Relaxed crystal structures

CoGaNbO6 (C2), relaxed in r2SCAN+U:
{"group": "C2", "cell": {"a": 5.042, "b": 8.647, "c": 5.036, "beta": 91.36}, "sites": [["Co", "2a", 0, 0, 0], ["Ga", "2b", 0, 0.0061, 0.5], ["Nb", "2a", 0, 0.3378, 0], ["O", "4c", 0.104, 0.1607, 0.23], ["O", "4c", 0.1836, 0.8734, 0.2284], ["O", "4c", 0.2144, 0.4783, 0.2302]]}

CoGaNbO6 (P42nm), relaxed in r2SCAN+U:
{"group": "P4_2nm", "cell": {"a": 4.528, "c": 8.887}, "sites": [["Co", "2a", 0, 0, 0], ["Ga", "2a", 0, 0, 0.3317], ["Nb", "2a", 0, 0, 0.6659], ["O", "4c", 0.2909, 0.2909, 0.0016], ["O", "4c", 0.3072, 0.3072, 0.3382], ["O", "4c", 0.3106, 0.3106, 0.66]]}

CoGaNbO6 (P312), relaxed in r2SCAN+U:
{"group": "P312", "cell": {"a": 4.85, "c": 4.367}, "sites": [["Co", "1a", 0, 0, 0], ["Ga", "1c", "1/3", "2/3", 0], ["Nb", "1f", "2/3", "1/3", 0.5], ["O", "6l", 0.9975, 0.3198, 0.2374]]}

CoGaNbO6 (Pna21), relaxed in r2SCAN+U:
{"group": "Pna2_1", "cell": {"a": 4.912, "b": 5.441, "c": 13.373}, "sites": [["Co", "4a", 0.2511, 0.89, 0], ["Ga", "4a", 0.225, 0.9103, 0.351], ["Nb", "4a", 0.2735, 0.9352, 0.6726], ["O", "4a", 0.4096, 0.1273, 0.0899], ["O", "4a", 0.11, 0.1218, 0.9215], ["O", "4a", 0.4201, 0.1461, 0.4294], ["O", "4a", 0.0653, 0.1362, 0.2463], ["O", "4a", 0.4495, 0.1398, 0.7655], ["O", "4a", 0.0768, 0.1402, 0.5768]]}

CoGaNbO6 (C2), relaxed in r2SCAN+U:
{"group": "C2", "cell": {"a": 4.561, "b": 16.297, "c": 5.212, "beta": 92.82}, "sites": [["Co", "2a", 0, 0.049, 0], ["Ga", "2b", 0, 0.6212, 0.5], ["Nb", "2a", 0, 0.7162, 0], ["Co", "2b", 0, 0.2817, 0.5], ["Ga", "2a", 0, 0.3725, 0], ["Nb", "2b", 0, 0.9411, 0.5], ["O", "4c", 0.2825, 0.1171, 0.1611], ["O", "4c", 0.224, 0.0397, 0.6169], ["O", "4c", 0.7644, 0.2883, -0.1599], ["O", "4c", 0.263, 0.2047, 0.6683], ["O", "4c", 0.2942, 0.4476, 0.1299], ["O", "4c", 0.2219, 0.3744, 0.6613]]}

CoGaNbO6 (Pnc2), relaxed in r2SCAN+U:
{"group": "Pnc2", "cell": {"a": 4.902, "b": 4.442, "c": 16.641}, "sites": [["Co", "2a", 0, 0, 0.049], ["Ga", "2b", 0.5, 0, 0.6156], ["Nb", "2a", 0, 0, 0.7259], ["Co", "2b", 0.5, 0, 0.2841], ["Ga", "2a", 0, 0, 0.3878], ["Nb", "2b", 0.5, 0, 0.942], ["O", "4c", 0.1507, 0.2689, 0.1233], ["O", "4c", 0.6727, 0.2168, 0.0404], ["O", "4c", 0.8221, 0.7724, 0.295], ["O", "4c", 0.6666, 0.2608, 0.2055], ["O", "4c", 0.1669, 0.2685, 0.4646], ["O", "4c", 0.6667, 0.2245, 0.3693]]}

CoGaNbO6 (Pna21), relaxed in r2SCAN+U:
{"group": "Pna2_1", "cell": {"a": 9.463, "b": 5.039, "c": 9.009}, "sites": [["Co", "4a", 0.9453, 0.3988, 0.25], ["Ga", "4a", 0.1329, 0.8946, 0.0802], ["Nb", "4a", 0.1548, 0.8872, 0.432], ["O", "4a", 0.5312, 0.7809, 0.2472], ["O", "4a", 0.7538, 0.4646, 0.2497], ["O", "4a", 0.9965, 0.201, 0.0892], ["O", "4a", 0.9928, 0.2099, 0.4087], ["O", "4a", 0.741, 0.915, 0.0561], ["O", "4a", 0.7476, 0.9226, 0.4464]]}

CoGaNbO6 (P2/c), relaxed in r2SCAN+U:
{"group": "P2/c", "cell": {"a": 4.647, "b": 8.347, "c": 4.958, "beta": 91.94}, "sites": [["Co", "2e", 0, 0.0779, 0.25], ["Ga", "2e", 0, 0.2722, 0.75], ["Nb", "2f", 0.5, 0.379, 0.25], ["O", "4g", 0.1946, 0.0838, 0.928], ["O", "4g", 0.2303, 0.2444, 0.4155], ["O", "4g", 0.2727, 0.4216, 0.9169]]}

CoGaNbO6 (P2/c), relaxed in r2SCAN+U:
{"group": "P2/c", "cell": {"a": 4.625, "b": 33.446, "c": 4.937, "beta": 91.19}, "sites": [["Co", "2e", 0, 0.0209, 0.25], ["Co", "2e", 0, 0.0621, 0.75], ["Co", "2e", 0, 0.1045, 0.25], ["Co", "2e", 0, 0.1448, 0.75], ["Ga", "2e", 0, 0.1928, 0.25], ["Nb", "2f", 0.5, 0.22, 0.75], ["Nb", "2f", 0.5, 0.2809, 0.25], ["Ga", "2e", 0, 0.3061, 0.75], ["Ga", "2e", 0, 0.3611, 0.25], ["Nb", "2f", 0.5, 0.3857, 0.75], ["Nb", "2f", 0.5, 0.4478, 0.25], ["Ga", "2e", 0, 0.4723, 0.75], ["O", "4g", 0.2012, 0.0207, 0.9214], ["O", "4g", 0.1997, 0.0625, 0.4219], ["O", "4g", 0.2011, 0.104, 0.9188], ["O", "4g", 0.1949, 0.1457, 0.4286], ["O", "4g", 0.2296, 0.186, 0.9162], ["O", "4g", 0.2725, 0.2307, 0.4179], ["O", "4g", 0.2713, 0.2693, 0.9197], ["O", "4g", 0.2293, 0.3145, 0.4223], ["O", "4g", 0.2282, 0.3524, 0.9226], ["O", "4g", 0.2719, 0.3979, 0.42], ["O", "4g", 0.2719, 0.4356, 0.92], ["O", "4g", 0.2287, 0.4811, 0.4227]]}

CoGaNbO6 (P212121), relaxed in r2SCAN+U:
{"group": "P2_12_12_1", "cell": {"a": 4.98, "b": 5.942, "c": 14.047}, "sites": [["Co", "4a", 0.001, 0.1318, 0.249], ["Ga", "4a", 0.1418, 0.8829, 0.0754], ["Nb", "4a", 0.1645, 0.3965, 0.0776], ["O", "4a", 0.0314, 0.6316, 0.4954], ["O", "4a", 0.0478, 0.12, 0.4925], ["O", "4a", 0.1284, 0.3811, 0.3219], ["O", "4a", 0.1353, 0.8796, 0.3199], ["O", "4a", 0.2193, 0.3665, 0.6582], ["O", "4a", 0.2324, 0.8652, 0.6563]]}

CoGaNbO6 (P321), relaxed in r2SCAN+U:
{"group": "P321", "cell": {"a": 8.383, "c": 4.377}, "sites": [["Ga", "1a", 0, 0, 0], ["Ga", "2d", "1/3", "2/3", 0.4926], ["Nb", "3e", 0.3588, 0, 0], ["Co", "3f", 0.6873, 0, 0.5], ["O", "6g", 0.1148, 0.8871, 0.7561], ["O", "6g", 0.4272, 0.5342, 0.7333], ["O", "6g", 0.2198, 0.7835, 0.2667]]}

CoGaNbO6 (P2/c), relaxed in r2SCAN+U:
{"group": "P2/c", "cell": {"a": 4.687, "b": 8.248, "c": 4.955, "beta": 90.03}, "sites": [["Co", "2e", 0, 0.0825, 0.25], ["Nb", "2e", 0, 0.2883, 0.75], ["Ga", "2f", 0.5, 0.3883, 0.25], ["O", "4g", 0.1953, 0.0828, 0.9188], ["O", "4g", 0.2262, 0.2448, 0.4173], ["O", "4g", 0.2771, 0.4208, 0.9209]]}

CoGaNbO6 (Pc), relaxed in r2SCAN+U:
{"group": "Pc", "cell": {"a": 26.59, "b": 5.46, "c": 4.889, "beta": 89.06}, "sites": [["Co", "2a", 0, 0.1397, 0.25], ["Co", "2a", 0.0731, 0.6367, 0.2418], ["Co", "2a", 0.1464, 0.1372, 0.2351], ["Co", "2a", 0.2186, 0.6392, 0.2348], ["Nb", "2a", 0.3043, 0.1892, 0.2519], ["Ga", "2a", 0.3929, 0.6706, 0.2496], ["Nb", "2a", 0.4809, 0.1922, 0.2531], ["Ga", "2a", 0.5693, 0.6707, 0.2568], ["Nb", "2a", 0.6572, 0.1921, 0.2604], ["Ga", "2a", 0.7456, 0.6703, 0.2643], ["Nb", "2a", 0.8337, 0.191, 0.2669], ["Ga", "2a", 0.9227, 0.6655, 0.2709], ["O", "2a", 0.037, 0.3872, 0.4183], ["O", "2a", 0.9603, 0.3743, 0.1039], ["O", "2a", 0.1097, 0.8888, 0.0654], ["O", "2a", 0.0364, 0.8854, 0.4166], ["O", "2a", 0.1829, 0.3879, 0.4084], ["O", "2a", 0.1097, 0.3876, 0.0672], ["O", "2a", 0.2644, 0.8821, 0.0764], ["O", "2a", 0.1819, 0.8871, 0.4031], ["O", "2a", 0.3525, 0.3882, 0.4224], ["O", "2a", 0.2577, 0.3934, 0.0573], ["O", "2a", 0.4403, 0.8899, 0.0795], ["O", "2a", 0.3439, 0.8896, 0.4177], ["O", "2a", 0.5283, 0.3898, 0.4323], ["O", "2a", 0.4325, 0.3896, 0.0753], ["O", "2a", 0.6167, 0.8898, 0.0869], ["O", "2a", 0.5205, 0.8891, 0.4248], ["O", "2a", 0.7046, 0.3899, 0.4397], ["O", "2a", 0.6088, 0.3897, 0.0835], ["O", "2a", 0.7929, 0.8896, 0.093], ["O", "2a", 0.6969, 0.889, 0.4321], ["O", "2a", 0.8816, 0.3904, 0.4446], ["O", "2a", 0.7852, 0.3896, 0.091], ["O", "2a", 0.9641, 0.8964, 0.0803], ["O", "2a", 0.8724, 0.8869, 0.4355]]}

CoGaNbO6 (P-1), relaxed in r2SCAN+U:
{"group": "P-1", "cell": {"a": 26.569, "b": 5.46, "c": 4.894, "alpha": 90.25, "beta": 90.98, "gamma": 89.99}, "sites": [["Co", "2i", -0.0002, 0.1365, 0.2495], ["Co", "2i", 0.0734, 0.6383, 0.2607], ["Co", "2i", 0.0728, 0.3642, 0.7553], ["Co", "2i", 0.1477, 0.1478, 0.2676], ["Ga", "2i", 0.1478, 0.842, 0.7672], ["Nb", "2i", 0.2358, 0.6879, 0.2578], ["Nb", "2i", 0.2346, 0.3079, 0.755], ["Ga", "2i", 0.3234, 0.1704, 0.2563], ["Ga", "2i", 0.3238, 0.8303, 0.7563], ["Nb", "2i", 0.412, 0.6917, 0.2535], ["Nb", "2i", 0.4116, 0.3081, 0.7527], ["Ga", "2i", 0.4999, 0.1703, 0.2502], ["O", "2i", 0.036, 0.3903, 0.4268], ["O", "2i", 0.0364, 0.6127, 0.9271], ["O", "2i", 0.0369, 0.8894, 0.4284], ["O", "2i", 0.0363, 0.1122, 0.9247], ["O", "2i", 0.1103, 0.893, 0.1016], ["O", "2i", 0.1119, 0.1284, 0.5874], ["O", "2i", 0.1087, 0.3921, 0.0948], ["O", "2i", 0.1092, 0.6055, 0.5861], ["O", "2i", 0.1961, 0.3842, 0.4248], ["O", "2i", 0.1962, 0.6147, 0.9292], ["O", "2i", 0.1884, 0.9011, 0.435], ["O", "2i", 0.1871, 0.1159, 0.9459], ["O", "2i", 0.2834, 0.8879, 0.0822], ["O", "2i", 0.2837, 0.1103, 0.5837], ["O", "2i", 0.2758, 0.389, 0.0842], ["O", "2i", 0.2751, 0.6104, 0.5874], ["O", "2i", 0.3717, 0.3893, 0.4255], ["O", "2i", 0.3718, 0.6109, 0.9254], ["O", "2i", 0.3638, 0.8892, 0.4308], ["O", "2i", 0.364, 0.1099, 0.9316], ["O", "2i", 0.4598, 0.8894, 0.0756], ["O", "2i", 0.4597, 0.1101, 0.5753], ["O", "2i", 0.4518, 0.389, 0.0807], ["O", "2i", 0.4519, 0.6106, 0.5808]]}

CoGaNbO6 (P21/c), relaxed in r2SCAN+U:
{"group": "P2_1/c", "cell": {"a": 8.037, "b": 4.689, "c": 10.828, "beta": 116.76}, "sites": [["Co", "4e", 0.1659, 0.0012, 0.1209], ["Ga", "4e", 0.4651, 0.5164, 0.1287], ["Nb", "4e", 0.2057, 0.0334, 0.8502], ["O", "4e", 0.0414, 0.2116, 0.2062], ["O", "4e", 0.0517, 0.2003, 0.9547], ["O", "4e", 0.2761, 0.6946, 0.5367], ["O", "4e", 0.2904, 0.7236, 0.7835], ["O", "4e", 0.365, 0.2417, 0.7177], ["O", "4e", 0.3941, 0.2169, 0.4666]]}

GaGeNbO6 (P321), no spin, relaxed in r2SCAN+U:
{"group": "P321", "cell": {"a": 8.405, "c": 4.451}, "sites": [["Ga", "1a", 0, 0, 0], ["Ga", "2d", "1/3", "2/3", 0.4955], ["Nb", "3e", 0.359, 0, 0], ["Ge", "3f", 0.6961, 0, 0.5], ["O", "6g", 0.1165, 0.89, 0.7622], ["O", "6g", 0.4326, 0.5389, 0.7356], ["O", "6g", 0.2173, 0.78, 0.2711]]}

GaGeNbO6 (P321), no spin, relaxed in r2SCAN+U:
{"group": "P321", "cell": {"a": 8.373, "c": 4.533}, "sites": [["Ge", "1a", 0, 0, 0], ["Ge", "2d", "1/3", "2/3", 0.4911], ["Ga", "3f", 0.2933, 0, 0.5], ["Nb", "3e", 0.6349, 0, 0], ["O", "6g", 0.0985, 0.8809, 0.7775], ["O", "6g", 0.1199, 0.5528, 0.7344], ["O", "6g", 0.223, 0.7742, 0.2733]]}
